Crystal record: Zr4Co3Rh3Ni6 (Fmmm)

Zr4Co3Rh3Ni6 was derived from Zr2Rh3Ni3 (Pmmm; itself a constructed crystal) by replacing 50% of the Rh by Co in an ordered pattern.

The geometry is from PBEsol (VASP, 450 eV cutoff) under symmetry constraints. Single-point runs followed with r2SCAN (VASP). Values from the machine-learned potential PET-OMat-S follow a separate relaxation.

Computing times, on virtual CPUs of a shared Intel Xeon server
Method | k-points | One run
PBEsol (VASP) | 7×7×7 | not given
r2SCAN (VASP) | 7×7×7 | not given
PET-OMat-S | n/a | under 1 s on 1 CPU
PBEsol+DMFT (w2dynamics) | 6×6×6 | 20 min on 16 CPUs
One run is the wall time to compute the 16-atom cell from scratch, at fixed geometry with those k-points, plus any analysis of its bands, orbitals and charges, which differs between methods. DMFT's k-points and times are for primitive cells, which can have fewer atoms, and one run covers its bands and all the iterations of its loop.

The spins were started parallel, and another order may lie lower.

The crystal is orthorhombic (Fmmm). Its primitive cell in fractional coordinates:
a, b, c = 5.35, 5.35, 8.304 Å; α, β, γ = 108.96°, 108.96°, 89.52°
Ni 0.2506 0.2506 0.0012
Ni 0.7494 0.7494 0.9988
Ni 0.8821 0.3795 0.7616
Ni 0.3795 0.8821 0.7616
Ni 0.6205 0.1179 0.2384
Ni 0.1179 0.6205 0.2384
Zr 0.8802 0.8802 0.7556
Zr 0.3754 0.3754 0.7556
Zr 0.6246 0.6246 0.2444
Zr 0.1198 0.1198 0.2444
Co 0.75 0.25 0
Co 0.25 0.75 0
Co 0 0 0.5
Rh 0.5 0 0.5
Rh 0 0.5 0.5
Rh 0.5 0.5 0.5

Property | Method and value
Formation energy (eV/atom) | PBEsol gives −0.442, PET-OMat-S gives −0.436
Spin moment per atom (μB) | PBEsol gives 0.23, r2SCAN gives 0.28
Volume per atom (Å³) | PBEsol gives 13.21, PET-OMat-S gives 13.73
Bulk modulus (GPa) | PET-OMat-S gives 175

It has no band gap in PBEsol, and the states at the Fermi level are mainly Co d and Ni d. Dynamical mean-field theory (PBEsol+DMFT in w2dynamics; U = 7.3 eV and J = 0.88 eV on Co d; U = 8.5 eV and J = 0.93 eV on Ni d; U = 4.5 eV and J = 0.67 eV on Rh d) describes the paramagnet at 600 K. Such results depend on U and J. The paramagnet is a Fermi liquid. It has a mass enhancement of 1.7 and unscreened d moments of up to 0.7 μB.

At 0 K, PET-OMat-S finds no imaginary vibration in a supercell of 64 atoms. Its PBEsol energy of mixing from Zr2Rh3Ni3 and Zr2Co3Ni3 in the Pmmm structure is +11 meV/atom.